Relaxed structures from a DFT study of the reaction CH3* + H* → CH4(g) (recombinative desorption) at an adatom and the nearest rest atom (Si-CH3 and Ge-H) on otherwise clean Si(111)-2×2 with adatoms

They can include metastable forms and reference structures, such as a clean host or a free molecule. Learned potentials proposed many of the starting structures, and made any amorphous part.

A slab (CGeH16Si98), relaxed in r2SCAN+rVV10 with the first 36 atoms held:
116
Lattice="13.3149 0 0 6.6575 11.5311 0 0 0 27.5" pbc="T T F"
H 0 0 6
H 6.657 0 6
H 3.329 1.922 6
H 9.986 1.922 6
H 6.658 3.844 6
H 13.315 3.844 6
H 3.329 5.766 6
H 9.986 5.766 6
H 6.657 7.687 6
H 13.315 7.687 6
H 9.986 9.609 6
H 16.644 9.609 6
Si 0 0 7.49
Si 6.657 0 7.49
Si 3.329 1.922 7.49
Si 9.986 1.922 7.49
Si 6.658 3.844 7.49
Si 13.315 3.844 7.49
Si 3.329 5.766 7.49
Si 9.986 5.766 7.49
Si 6.657 7.687 7.49
Si 13.315 7.687 7.49
Si 9.986 9.609 7.49
Si 16.644 9.609 7.49
Si 2.219 0 8.275
Si 8.877 0 8.275
Si 5.548 1.922 8.275
Si 12.205 1.922 8.275
Si 2.219 3.844 8.275
Si 8.877 3.844 8.275
Si 5.548 5.766 8.275
Si 12.205 5.766 8.275
Si 8.877 7.687 8.275
Si 15.534 7.687 8.275
Si 5.548 9.609 8.275
Si 12.205 9.609 8.275
Si 2.214 0.006 10.64
Si 5.544 1.922 10.585
Si 12.208 1.922 10.636
Si 8.876 3.849 10.637
Si 15.529 3.838 10.64
Si 5.555 5.767 10.639
Si 12.208 5.769 10.584
Si 8.874 7.683 10.639
Si 15.532 7.692 10.639
Si 5.55 9.606 10.585
Si 12.213 9.608 10.639
Si 15.533 11.525 10.637
Si 4.45 0.02 11.396
Si 7.734 1.922 11.384
Si 4.45 3.824 11.395
Si 11.114 3.875 11.389
Si 14.4 5.766 11.401
Si 4.451 7.709 11.4
Si 11.108 7.666 11.4
Si 7.742 9.609 11.4
Si 17.771 11.5 11.389
Si 14.419 1.922 11.457
Si 7.769 5.766 11.458
Si 14.427 9.609 11.458
Si 7.71 1.922 13.726
Si 11.13 3.906 13.731
Si 17.788 11.469 13.731
Si 4.48 0.056 13.753
Si 14.403 1.922 13.833
Si 4.48 3.788 13.752
Si 7.777 5.776 13.835
Si 14.342 5.758 13.758
Si 11.131 7.613 13.756
Si 17.788 7.762 13.757
Si 7.684 9.618 13.757
Si 14.434 9.599 13.835
Si 9.994 1.922 14.166
Si 16.64 5.771 14.18
Si 9.982 9.602 14.181
Si 3.309 1.922 14.617
Si 6.677 3.852 14.635
Si 13.334 11.524 14.635
Si 13.306 0.008 14.674
Si 13.306 3.836 14.674
Si 9.984 5.755 14.673
Si 6.659 7.684 14.662
Si 13.317 7.691 14.662
Si 16.641 9.62 14.673
Si 9.988 1.925 16.401
Si 16.629 5.782 16.457
Si 9.973 9.601 16.458
Si 3.311 1.924 17.01
Si 6.703 3.85 17.031
Si 13.362 11.526 17.032
Si 13.194 3.94 17.082
Si 10.126 5.74 17.079
Si 13.241 7.545 17.069
Si 6.585 7.833 17.068
Si 16.783 9.64 17.08
Si 19.849 11.437 17.082
Si 15.54 3.975 17.589
Si 5.426 5.796 17.588
Si 15.588 7.616 17.58
Si 8.931 7.763 17.579
Si 12.084 9.581 17.589
Si 8.881 11.405 17.59
Si 9.022 0.174 17.658
Si 11.994 1.923 17.652
Si 9.021 3.674 17.657
Ge 5.549 1.923 17.789
Si 12.199 5.761 18.184
Si 18.856 9.615 18.184
Si 16.634 5.781 18.865
Si 9.975 9.596 18.866
Si 9.998 1.925 19.086
H 5.531 1.923 19.327
C 9.996 1.925 20.962
H 10.487 1.025 21.336
H 8.973 1.951 21.342
H 10.531 2.8 21.334
